Relaxed structures from a DFT study of these cases:
- bis(cyclopentadienyl)ruthenium adsorbed on a full inhibitor layer of acetic acid (bound by AcOH → C2H3O2* + ½ H2; 5.6 per nm²) on bare TiN(100)
- the reaction RuCp2 → C10H9Ru* + H* (by C-H scission, with the H going to the surface's N; RuCp2 = bis(cyclopentadienyl)ruthenium) at a full inhibitor layer of acetic acid (bound by AcOH → C2H3O2* + ½ H2; 5.6 per nm²) on bare TiN(100)
- the reaction [C2H3O2]* + RuCp2 → C5H5* + [C2H3O2]Ru(C5H5)* (RuCp2 = bis(cyclopentadienyl)ruthenium) at a full inhibitor layer of acetic acid (bound by AcOH → C2H3O2* + ½ H2; 5.6 per nm²) on bare TiN(100)
- the reaction RuCp2 → C10H9Ru* + H* (by C-H scission, on the surface's metal atoms; RuCp2 = bis(cyclopentadienyl)ruthenium) at a full inhibitor layer of acetic acid (bound by AcOH → C2H3O2* + ½ H2; 5.6 per nm²) on bare TiN(100)
- bis(cyclopentadienyl)ruthenium adsorbed on a full inhibitor layer of acetic acid (bound by AcOH → C2H3O2* + ½ H2; 5.6 per nm²), less one molecule per cell, on bare TiN(100)
- the reaction RuCp2 → C10H9Ru* + H* (by C-H scission, on the surface's metal atoms; RuCp2 = bis(cyclopentadienyl)ruthenium) at a full inhibitor layer of acetic acid (bound by AcOH → C2H3O2* + ½ H2; 5.6 per nm²), less one molecule per cell, on bare TiN(100)
- the reaction RuCp2 → C10H9Ru* + H* (by C-H scission, with the H going to the surface's N; RuCp2 = bis(cyclopentadienyl)ruthenium) at a full inhibitor layer of acetic acid (bound by AcOH → C2H3O2* + ½ H2; 5.6 per nm²), less one molecule per cell, on bare TiN(100)

They can include metastable forms and reference structures, such as a clean host or a free molecule. Learned potentials proposed many of the starting structures, and made any amorphous part.

A slab (C30H40N80O20RuTi80), relaxed in r2SCAN+rVV10 with the first 80 atoms held:
251
Lattice="13.3585 0 0 0 13.3585 0 0 0 30" pbc="T T F"
N 0 0 6
N 6.679 0 6
Ti 4.676 0.668 6
Ti 11.355 0.668 6
N 2.672 1.336 6
N 9.351 1.336 6
Ti 0.668 2.004 6
Ti 7.347 2.004 6
N 5.343 2.672 6
N 12.023 2.672 6
Ti 3.34 3.34 6
Ti 10.019 3.34 6
N 1.336 4.008 6
N 8.015 4.008 6
Ti 6.011 4.676 6
Ti 12.691 4.676 6
N 4.008 5.343 6
N 10.687 5.343 6
Ti 2.004 6.011 6
Ti 8.683 6.011 6
N 0 6.679 6
N 6.679 6.679 6
Ti 4.676 7.347 6
Ti 11.355 7.347 6
N 2.672 8.015 6
N 9.351 8.015 6
Ti 0.668 8.683 6
Ti 7.347 8.683 6
N 5.343 9.351 6
N 12.023 9.351 6
Ti 3.34 10.019 6
Ti 10.019 10.019 6
N 1.336 10.687 6
N 8.015 10.687 6
Ti 6.011 11.355 6
Ti 12.691 11.355 6
N 4.008 12.023 6
N 10.687 12.023 6
Ti 2.004 12.691 6
Ti 8.683 12.691 6
Ti 0 0 8.112
Ti 6.679 0 8.112
N 4.676 0.668 8.112
N 11.355 0.668 8.112
Ti 2.672 1.336 8.112
Ti 9.351 1.336 8.112
N 0.668 2.004 8.112
N 7.347 2.004 8.112
Ti 5.343 2.672 8.112
Ti 12.023 2.672 8.112
N 3.34 3.34 8.112
N 10.019 3.34 8.112
Ti 1.336 4.008 8.112
Ti 8.015 4.008 8.112
N 6.011 4.676 8.112
N 12.691 4.676 8.112
Ti 4.008 5.343 8.112
Ti 10.687 5.343 8.112
N 2.004 6.011 8.112
N 8.683 6.011 8.112
Ti 0 6.679 8.112
Ti 6.679 6.679 8.112
N 4.676 7.347 8.112
N 11.355 7.347 8.112
Ti 2.672 8.015 8.112
Ti 9.351 8.015 8.112
N 0.668 8.683 8.112
N 7.347 8.683 8.112
Ti 5.343 9.351 8.112
Ti 12.023 9.351 8.112
N 3.34 10.019 8.112
N 10.019 10.019 8.112
Ti 1.336 10.687 8.112
Ti 8.015 10.687 8.112
N 6.011 11.355 8.112
N 12.691 11.355 8.112
Ti 4.008 12.023 8.112
Ti 10.687 12.023 8.112
N 2.004 12.691 8.112
N 8.683 12.691 8.112
Ti 4.678 0.674 10.222
Ti 11.354 0.665 10.23
Ti 0.659 2.01 10.228
Ti 7.359 1.995 10.222
N 5.348 2.672 10.249
Ti 3.338 3.347 10.225
Ti 10.025 3.341 10.232
Ti 6.011 4.676 10.209
Ti 1.998 6.01 10.231
Ti 8.684 6.004 10.224
N 6.675 6.679 10.25
Ti 11.363 7.341 10.226
Ti 4.663 7.356 10.223
N 9.351 8.007 10.25
Ti 0.669 8.686 10.228
Ti 7.344 8.678 10.221
Ti 3.341 10.024 10.232
Ti 10.012 10.01 10.218
Ti 6.011 11.355 10.216
Ti 12.691 11.355 10.216
Ti 2.011 12.7 10.22
Ti 8.682 12.685 10.232
N 0.002 0.001 10.253
N 2.671 1.344 10.252
N 9.356 1.332 10.26
N 12.02 2.672 10.267
N 1.333 4.008 10.266
N 8.017 4.003 10.252
Ti 12.69 4.675 10.253
N 4.006 5.348 10.252
N 10.689 5.343 10.267
N 0.002 6.678 10.265
N 2.667 8.019 10.261
N 12.021 9.35 10.252
N 5.342 9.353 10.255
N 1.339 10.692 10.252
N 8.013 10.684 10.252
N 4.009 12.026 10.253
N 10.684 12.018 10.254
N 6.681 13.357 10.255
N 6.011 4.676 12.239
N 6.011 11.355 12.247
N 12.691 11.354 12.246
N 11.367 0.63 12.292
N 4.67 0.703 12.282
N 0.647 1.991 12.295
N 7.365 1.974 12.29
N 3.371 3.358 12.293
N 10.006 3.361 12.304
N 2.016 5.992 12.3
N 8.651 5.994 12.295
N 4.657 7.377 12.29
N 11.376 7.361 12.289
N 7.353 8.648 12.282
N 0.656 8.72 12.29
N 9.991 9.995 12.281
N 2.033 12.715 12.284
Ti 9.354 1.32 12.376
Ti 2.678 1.354 12.359
Ti 5.357 2.68 12.353
Ti 12.01 2.674 12.388
Ti 1.335 3.998 12.388
Ti 8.012 4.002 12.358
N 12.69 4.675 12.396
Ti 4.01 5.349 12.357
Ti 10.684 5.354 12.392
Ti 0.011 6.676 12.385
Ti 6.667 6.67 12.354
Ti 2.667 8.03 12.378
Ti 9.341 7.999 12.355
Ti 5.34 9.359 12.367
Ti 12.023 9.358 12.356
N 3.343 10.032 12.358
Ti 1.341 10.705 12.356
Ti 8.01 10.673 12.36
Ti 4.014 12.039 12.361
Ti 10.683 12.001 12.361
N 8.68 12.677 12.358
Ti 0.001 13.35 12.358
Ti 6.683 13.351 12.367
O 9.704 1.409 14.386
O 2.599 1.681 14.384
O 11.727 2.386 14.409
O 5.689 2.813 14.384
O 1.574 3.682 14.4
O 7.704 3.811 14.374
O 4.315 5.547 14.38
O 10.477 5.703 14.399
O 6.329 6.548 14.381
O 0.291 6.954 14.399
O 9.458 7.707 14.371
O 2.314 7.932 14.386
O 5.698 9.487 14.387
O 11.83 9.647 14.374
O 7.726 10.456 14.376
O 1.23 11.051 14.385
O 10.807 11.647 14.389
O 4.3 12.256 14.38
O 0.207 13.053 14.377
O 6.33 13.223 14.384
C 10.795 1.72 14.948
C 1.225 7.605 14.946
C 0.822 12.105 14.948
C 2.203 2.738 14.958
C 6.734 3.243 14.952
C 5.276 6.138 14.951
C 9.94 6.697 14.965
C 6.747 9.905 14.955
C 11.23 10.599 14.953
C 5.285 12.8 14.956
H 11.346 0.142 16.166
C 11.02 1.174 16.326
H 12.605 3.801 16.279
C 1.022 8.096 16.349
H 0.94 9.183 16.277
C 2.529 2.912 16.41
C 6.853 3.03 16.434
C 5.139 6.417 16.42
C 6.854 9.703 16.439
C 10.972 10.437 16.423
C 1.111 12.28 16.41
C 5.199 12.984 16.444
H 3.202 3.77 16.487
C 9.874 6.678 16.461
H 4.725 7.425 16.507
H 10.149 9.725 16.52
H 1.87 13.064 16.487
H 4.848 0.645 16.621
H 7.309 2.046 16.576
H 7.235 8.69 16.596
H 3.016 2.027 16.813
H 9.424 5.74 16.786
H 9.306 7.525 16.839
H 0.119 7.681 16.787
H 10.087 1.145 16.888
H 11.796 1.714 16.865
H 5.873 3.026 16.908
H 7.504 3.78 16.88
H 4.45 5.718 16.89
H 6.111 6.401 16.911
H 10.888 6.697 16.864
H 5.875 9.772 16.91
H 11.842 10.007 16.919
H 7.553 10.413 16.876
H 1.496 11.366 16.855
H 10.679 11.379 16.881
H 4.489 12.286 16.882
H 0.219 12.624 16.933
H 6.184 12.884 16.899
H 1.628 3.143 16.981
H 1.895 7.87 16.963
C 12.451 4.281 17.236
H 0.964 5.465 17.496
H 10.416 3.579 17.845
C 13.354 5.181 17.876
C 11.289 4.175 18.061
H 0.914 1.062 18.199
C 0.653 1.562 19.117
C 12.747 5.647 19.084
Ru 12.999 3.489 19.209
C 11.466 5.024 19.197
H 2.465 2.806 19.547
H 11.96 0.777 19.554
C 12.786 1.413 19.835
C 1.474 2.488 19.83
H 13.179 6.344 19.785
H 10.757 5.172 19.997
C 12.849 2.247 20.993
C 0.755 2.911 20.99
H 12.079 2.354 21.74
H 1.107 3.607 21.735

A slab (C30H40N80O20RuTi80), relaxed in r2SCAN+rVV10 with the first 80 atoms held:
251
Lattice="13.3585 0 0 0 13.3585 0 0 0 30" pbc="T T F"
N 0 0 6
N 6.679 0 6
Ti 4.676 0.668 6
Ti 11.355 0.668 6
N 2.672 1.336 6
N 9.351 1.336 6
Ti 0.668 2.004 6
Ti 7.347 2.004 6
N 5.343 2.672 6
N 12.023 2.672 6
Ti 3.34 3.34 6
Ti 10.019 3.34 6
N 1.336 4.008 6
N 8.015 4.008 6
Ti 6.011 4.676 6
Ti 12.691 4.676 6
N 4.008 5.343 6
N 10.687 5.343 6
Ti 2.004 6.011 6
Ti 8.683 6.011 6
N 0 6.679 6
N 6.679 6.679 6
Ti 4.676 7.347 6
Ti 11.355 7.347 6
N 2.672 8.015 6
N 9.351 8.015 6
Ti 0.668 8.683 6
Ti 7.347 8.683 6
N 5.343 9.351 6
N 12.023 9.351 6
Ti 3.34 10.019 6
Ti 10.019 10.019 6
N 1.336 10.687 6
N 8.015 10.687 6
Ti 6.011 11.355 6
Ti 12.691 11.355 6
N 4.008 12.023 6
N 10.687 12.023 6
Ti 2.004 12.691 6
Ti 8.683 12.691 6
Ti 0 0 8.112
Ti 6.679 0 8.112
N 4.676 0.668 8.112
N 11.355 0.668 8.112
Ti 2.672 1.336 8.112
Ti 9.351 1.336 8.112
N 0.668 2.004 8.112
N 7.347 2.004 8.112
Ti 5.343 2.672 8.112
Ti 12.023 2.672 8.112
N 3.34 3.34 8.112
N 10.019 3.34 8.112
Ti 1.336 4.008 8.112
Ti 8.015 4.008 8.112
N 6.011 4.676 8.112
N 12.691 4.676 8.112
Ti 4.008 5.343 8.112
Ti 10.687 5.343 8.112
N 2.004 6.011 8.112
N 8.683 6.011 8.112
Ti 0 6.679 8.112
Ti 6.679 6.679 8.112
N 4.676 7.347 8.112
N 11.355 7.347 8.112
Ti 2.672 8.015 8.112
Ti 9.351 8.015 8.112
N 0.668 8.683 8.112
N 7.347 8.683 8.112
Ti 5.343 9.351 8.112
Ti 12.023 9.351 8.112
N 3.34 10.019 8.112
N 10.019 10.019 8.112
Ti 1.336 10.687 8.112
Ti 8.015 10.687 8.112
N 6.011 11.355 8.112
N 12.691 11.355 8.112
Ti 4.008 12.023 8.112
Ti 10.687 12.023 8.112
N 2.004 12.691 8.112
N 8.683 12.691 8.112
Ti 4.676 0.672 10.221
Ti 11.355 0.665 10.229
Ti 0.658 2.011 10.23
Ti 7.358 1.993 10.219
N 5.347 2.672 10.246
Ti 3.335 3.346 10.222
Ti 10.027 3.341 10.231
Ti 6.012 4.676 10.207
N 4.005 5.349 10.249
Ti 1.995 6.011 10.229
Ti 8.686 6.006 10.224
N 6.675 6.679 10.249
Ti 11.364 7.34 10.231
Ti 4.665 7.358 10.22
Ti 0.668 8.687 10.228
Ti 7.346 8.677 10.222
Ti 3.34 10.027 10.231
Ti 10.012 10.008 10.221
Ti 6.011 11.354 10.217
Ti 12.691 11.355 10.219
Ti 2.011 12.701 10.221
Ti 8.683 12.683 10.23
N 0.002 0.001 10.255
N 2.67 1.344 10.255
N 9.356 1.331 10.256
N 12.02 2.672 10.27
N 1.332 4.008 10.264
N 8.018 4.002 10.251
Ti 12.69 4.676 10.252
N 10.69 5.343 10.266
N 0.002 6.679 10.27
N 2.667 8.02 10.255
N 9.353 8.006 10.255
N 12.021 9.35 10.255
N 5.342 9.353 10.255
N 1.339 10.693 10.255
N 8.014 10.682 10.253
N 4.009 12.027 10.254
N 10.684 12.017 10.255
N 6.681 13.356 10.254
N 6.01 4.675 12.235
N 6.012 11.355 12.248
N 12.691 11.355 12.249
N 11.366 0.63 12.294
N 4.668 0.704 12.281
N 0.645 1.992 12.301
N 7.362 1.974 12.286
Ti 5.356 2.679 12.34
N 3.371 3.358 12.286
N 10.005 3.358 12.299
Ti 4.009 5.347 12.348
N 2.017 5.993 12.293
N 8.65 5.992 12.291
N 4.661 7.377 12.285
N 11.379 7.359 12.303
N 7.354 8.646 12.283
N 0.658 8.721 12.296
N 9.99 9.994 12.286
N 2.033 12.716 12.286
Ti 9.351 1.318 12.364
Ti 2.677 1.357 12.364
Ti 12.007 2.668 12.394
Ti 1.328 3.999 12.38
Ti 8.012 4.002 12.351
N 12.69 4.675 12.395
Ti 10.692 5.352 12.383
Ti 0.017 6.685 12.395
Ti 6.665 6.669 12.35
Ti 2.673 8.036 12.36
Ti 9.344 7.995 12.363
Ti 5.341 9.359 12.363
Ti 12.022 9.358 12.361
N 3.345 10.033 12.358
Ti 1.341 10.704 12.363
Ti 8.01 10.671 12.36
Ti 4.014 12.04 12.361
Ti 10.681 12.004 12.362
N 8.679 12.676 12.357
Ti 0 13.351 12.362
Ti 6.684 13.35 12.361
O 9.673 1.419 14.371
O 2.611 1.705 14.389
O 11.689 2.413 14.411
O 5.681 2.809 14.374
O 1.597 3.712 14.39
O 7.695 3.813 14.369
O 4.308 5.538 14.367
O 10.432 5.647 14.405
O 6.318 6.544 14.39
O 0.353 6.919 14.409
O 9.422 7.656 14.385
O 2.371 7.911 14.364
O 5.695 9.487 14.386
O 11.818 9.655 14.38
O 7.724 10.454 14.376
O 1.226 11.049 14.382
O 10.807 11.663 14.382
O 4.302 12.264 14.379
O 0.211 13.055 14.384
O 6.331 13.231 14.38
C 2.257 2.789 14.945
C 6.725 3.239 14.943
C 5.255 6.145 14.946
C 10.731 1.79 14.957
C 9.796 6.589 14.958
C 1.343 7.481 14.963
C 6.741 9.908 14.955
C 11.226 10.615 14.952
C 0.82 12.101 14.952
C 5.282 12.822 14.953
H 3.794 3.229 16.28
H 12.043 4.442 16.32
C 10.872 1.442 16.408
C 2.724 3.018 16.351
C 6.851 3.038 16.426
H 8.32 6.189 16.376
C 9.39 6.416 16.392
C 5.068 6.452 16.404
H 4.551 7.415 16.447
C 6.849 9.724 16.442
C 10.961 10.48 16.424
C 1.127 12.254 16.413
C 5.169 13.036 16.435
H 11.782 0.851 16.522
C 1.3 7.656 16.451
H 9.983 9.998 16.519
H 2.077 12.794 16.472
H 4.553 0.569 16.582
H 7.61 2.267 16.582
H 7.403 8.796 16.61
H 10.012 0.87 16.748
H 0.349 8.112 16.726
H 2.213 3.863 16.802
H 2.128 8.274 16.786
H 5.915 2.711 16.871
H 7.202 3.955 16.898
H 9.924 5.601 16.874
H 4.436 5.706 16.882
H 6.021 6.551 16.918
H 1.339 6.677 16.93
H 9.525 7.348 16.943
H 5.866 9.629 16.897
H 11.707 9.846 16.898
H 7.412 10.543 16.887
H 1.251 11.284 16.889
H 10.907 11.457 16.901
H 4.662 12.195 16.904
H 0.365 12.848 16.914
H 6.145 13.206 16.881
H 2.595 2.121 16.957
H 10.991 2.346 17.007
C 12.489 4.566 17.296
H 0.047 2.567 17.685
H 12.019 6.689 17.805
C 13.223 3.577 18.017
H 8.992 3.312 18.09
C 12.488 5.759 18.079
C 9.472 3.486 19.039
C 0.337 4.163 19.232
Ru 11.522 4.193 19.233
C 13.242 5.517 19.27
H 10.402 1.503 19.503
H 8.987 5.63 19.465
C 10.224 2.528 19.786
C 9.474 4.715 19.765
H 0.93 3.669 19.986
H 0.072 6.229 20.058
C 10.693 3.167 20.973
C 10.23 4.518 20.961
H 11.289 2.709 21.746
H 10.418 5.259 21.722

A slab (C30H40N80O20RuTi80), relaxed in r2SCAN+rVV10 with the first 80 atoms held:
251
Lattice="13.3585 0 0 0 13.3585 0 0 0 30" pbc="T T F"
N 0 0 6
N 6.679 0 6
Ti 4.676 0.668 6
Ti 11.355 0.668 6
N 2.672 1.336 6
N 9.351 1.336 6
Ti 0.668 2.004 6
Ti 7.347 2.004 6
N 5.343 2.672 6
N 12.023 2.672 6
Ti 3.34 3.34 6
Ti 10.019 3.34 6
N 1.336 4.008 6
N 8.015 4.008 6
Ti 6.011 4.676 6
Ti 12.691 4.676 6
N 4.008 5.343 6
N 10.687 5.343 6
Ti 2.004 6.011 6
Ti 8.683 6.011 6
N 0 6.679 6
N 6.679 6.679 6
Ti 4.676 7.347 6
Ti 11.355 7.347 6
N 2.672 8.015 6
N 9.351 8.015 6
Ti 0.668 8.683 6
Ti 7.347 8.683 6
N 5.343 9.351 6
N 12.023 9.351 6
Ti 3.34 10.019 6
Ti 10.019 10.019 6
N 1.336 10.687 6
N 8.015 10.687 6
Ti 6.011 11.355 6
Ti 12.691 11.355 6
N 4.008 12.023 6
N 10.687 12.023 6
Ti 2.004 12.691 6
Ti 8.683 12.691 6
Ti 0 0 8.112
Ti 6.679 0 8.112
N 4.676 0.668 8.112
N 11.355 0.668 8.112
Ti 2.672 1.336 8.112
Ti 9.351 1.336 8.112
N 0.668 2.004 8.112
N 7.347 2.004 8.112
Ti 5.343 2.672 8.112
Ti 12.023 2.672 8.112
N 3.34 3.34 8.112
N 10.019 3.34 8.112
Ti 1.336 4.008 8.112
Ti 8.015 4.008 8.112
N 6.011 4.676 8.112
N 12.691 4.676 8.112
Ti 4.008 5.343 8.112
Ti 10.687 5.343 8.112
N 2.004 6.011 8.112
N 8.683 6.011 8.112
Ti 0 6.679 8.112
Ti 6.679 6.679 8.112
N 4.676 7.347 8.112
N 11.355 7.347 8.112
Ti 2.672 8.015 8.112
Ti 9.351 8.015 8.112
N 0.668 8.683 8.112
N 7.347 8.683 8.112
Ti 5.343 9.351 8.112
Ti 12.023 9.351 8.112
N 3.34 10.019 8.112
N 10.019 10.019 8.112
Ti 1.336 10.687 8.112
Ti 8.015 10.687 8.112
N 6.011 11.355 8.112
N 12.691 11.355 8.112
Ti 4.008 12.023 8.112
Ti 10.687 12.023 8.112
N 2.004 12.691 8.112
N 8.683 12.691 8.112
Ti 4.676 0.669 10.221
Ti 11.354 0.664 10.225
Ti 0.664 2.002 10.222
Ti 7.357 1.993 10.22
N 5.348 2.67 10.243
Ti 3.338 3.347 10.218
Ti 10.017 3.335 10.226
Ti 6.012 4.676 10.2
N 4.011 5.35 10.249
Ti 2.005 6.016 10.224
Ti 8.684 6.003 10.22
N 6.676 6.681 10.246
Ti 11.358 7.348 10.223
Ti 4.668 7.358 10.219
Ti 0.667 8.688 10.223
Ti 7.347 8.681 10.222
Ti 3.343 10.023 10.232
Ti 10.012 10.013 10.218
Ti 6.012 11.355 10.221
Ti 12.69 11.355 10.21
Ti 2.011 12.696 10.218
Ti 8.68 12.687 10.233
N 2.674 1.341 10.256
N 9.353 1.328 10.266
N 12.021 2.673 10.26
N 1.332 4.009 10.257
N 8.012 4.001 10.251
Ti 12.69 4.675 10.25
N 10.69 5.342 10.26
N 0.001 6.678 10.261
N 2.67 8.023 10.262
N 9.349 8.01 10.257
N 5.344 9.353 10.256
N 12.019 9.355 10.251
N 1.341 10.692 10.252
N 8.014 10.686 10.255
N 4.009 12.024 10.255
N 10.682 12.018 10.253
N 0.003 13.355 10.251
N 6.679 13.356 10.257
N 6.01 4.675 12.229
N 6.011 11.355 12.246
N 12.691 11.355 12.24
N 11.366 0.627 12.314
N 4.666 0.699 12.283
N 0.645 1.979 12.28
N 7.363 1.97 12.292
Ti 5.332 2.68 12.343
N 3.377 3.358 12.308
N 9.991 3.361 12.285
Ti 1.443 3.99 12.35
N 2.031 5.99 12.278
N 8.644 5.992 12.31
N 4.661 7.381 12.289
N 11.379 7.372 12.284
N 0.656 8.725 12.315
N 7.355 8.652 12.284
N 9.986 9.995 12.286
N 2.036 12.715 12.286
Ti 2.675 1.343 12.376
Ti 9.345 1.323 12.398
Ti 12.001 2.564 12.357
Ti 7.986 3.98 12.367
Ti 4.035 5.368 12.361
Ti 10.58 5.362 12.356
Ti 6.687 6.669 12.35
Ti 0.023 6.79 12.357
Ti 2.681 8.033 12.389
Ti 9.347 8.01 12.379
Ti 5.342 9.355 12.371
Ti 12.003 9.38 12.368
N 3.347 10.03 12.365
Ti 1.339 10.685 12.364
Ti 8.013 10.672 12.367
Ti 4.009 12.038 12.367
Ti 10.683 12.024 12.365
N 8.676 12.68 12.365
Ti 0.021 13.329 12.366
Ti 6.683 13.355 12.372
N 12.69 4.676 12.507
H 12.694 4.676 13.539
O 9.711 1.514 14.407
O 2.502 1.686 14.399
O 11.722 2.508 14.356
O 5.648 2.803 14.359
O 1.495 3.691 14.355
O 7.656 3.809 14.377
O 4.339 5.548 14.373
O 10.506 5.659 14.358
O 6.345 6.554 14.374
O 0.344 6.809 14.357
O 9.491 7.66 14.396
O 2.346 7.819 14.391
O 5.7 9.484 14.385
O 11.814 9.669 14.373
O 7.726 10.454 14.375
O 1.218 11.035 14.372
O 10.802 11.672 14.376
O 4.295 12.263 14.377
O 0.202 13.037 14.379
O 6.321 13.233 14.383
C 6.669 3.258 14.949
C 5.299 6.138 14.95
C 10.734 2.002 14.974
C 1.973 2.688 14.966
C 9.975 6.635 14.968
C 1.374 7.239 14.96
C 6.749 9.899 14.957
C 11.227 10.631 14.952
C 0.784 12.069 14.954
C 5.267 12.832 14.955
C 6.728 3.127 16.44
C 5.162 6.393 16.421
C 1.455 7.001 16.432
C 6.869 9.697 16.438
C 10.984 10.507 16.426
C 1.011 12.169 16.432
C 5.136 13.069 16.43
C 10.83 1.974 16.464
C 1.922 2.728 16.461
C 9.88 6.534 16.456
H 4.573 7.308 16.527
H 9.994 10.058 16.542
H 4.497 0.59 16.555
H 2.026 6.079 16.576
H 7.473 8.798 16.59
H 2.014 12.582 16.569
H 11.628 1.275 16.73
H 7.451 2.343 16.678
H 8.914 6.07 16.681
H 5.758 2.856 16.849
H 11.135 2.956 16.844
H 1.049 3.292 16.793
H 2.815 3.254 16.813
H 9.897 1.641 16.914
H 1.929 1.723 16.877
H 7.089 4.052 16.887
H 4.617 5.585 16.906
H 10.667 5.891 16.857
H 6.134 6.545 16.886
H 0.469 6.836 16.857
H 9.897 7.522 16.915
H 1.986 7.813 16.926
H 5.894 9.547 16.895
H 11.718 9.849 16.888
H 7.392 10.537 16.894
H 0.988 11.183 16.891
H 10.968 11.487 16.899
H 4.641 12.224 16.907
H 0.291 12.842 16.895
H 6.103 13.266 16.884
H 9.035 3.831 17.977
C 12.52 4.743 18.246
H 12.133 6.92 18.662
H 13.15 2.691 18.916
C 9.176 3.957 19.038
C 12.465 5.955 19.022
C 12.999 3.736 19.155
H 8.74 6.134 19.36
H 9.786 1.907 19.71
C 9.041 5.18 19.766
Ru 11.116 4.505 19.866
C 9.595 2.941 19.952
C 12.874 5.693 20.373
C 13.207 4.306 20.456
C 9.368 4.917 21.132
C 9.71 3.535 21.247
H 12.91 6.398 21.192
H 0.176 3.792 21.349
H 9.358 5.638 21.935
H 10.005 3.028 22.152
